Relaxed crystal structures

GaGeO3 (C2/c), relaxed in HSE06:
{"group": "C2/c", "cell": {"a": 10.105, "b": 9.169, "c": 5.526, "beta": 106.89}, "sites": [["Ga", "4e", 0, 0.3023, 0.25], ["Ga", "4e", 0, 0.9029, 0.25], ["Ge", "8f", 0.2844, 0.0948, 0.1954], ["O", "8f", 0.1043, 0.0672, 0.1132], ["O", "8f", 0.3531, 0.2677, 0.2645], ["O", "8f", 0.3538, 0.0058, -0.0215]]}

GaOF (P41212), relaxed in HSE06:
{"group": "P4_12_12", "cell": {"a": 4.977, "c": 5.544}, "sites": [["Ga", "4a", 0.0724, 0.0724, 0], ["O", "4a", 0.335, 0.335, 0], ["F", "4a", 0.683, 0.683, 0]]}

GaOF (Pnma), relaxed in HSE06:
{"group": "Pnma", "cell": {"a": 9.174, "b": 3.054, "c": 4.891}, "sites": [["Ga", "4c", 0.8387, 0.25, 0.0162], ["O", "4c", 0.2261, 0.25, 0.8012], ["F", "4c", 0.0333, 0.25, 0.1857]]}

GaOF (Cmmm), relaxed in HSE06:
{"group": "Cmmm", "cell": {"a": 6.089, "b": 7.026, "c": 2.972}, "sites": [["Ga", "2a", 0, 0, 0], ["Ga", "2c", 0.5, 0, 0.5], ["O", "4g", 0.3002, 0, 0], ["F", "4j", 0, 0.1911, 0.5]]}
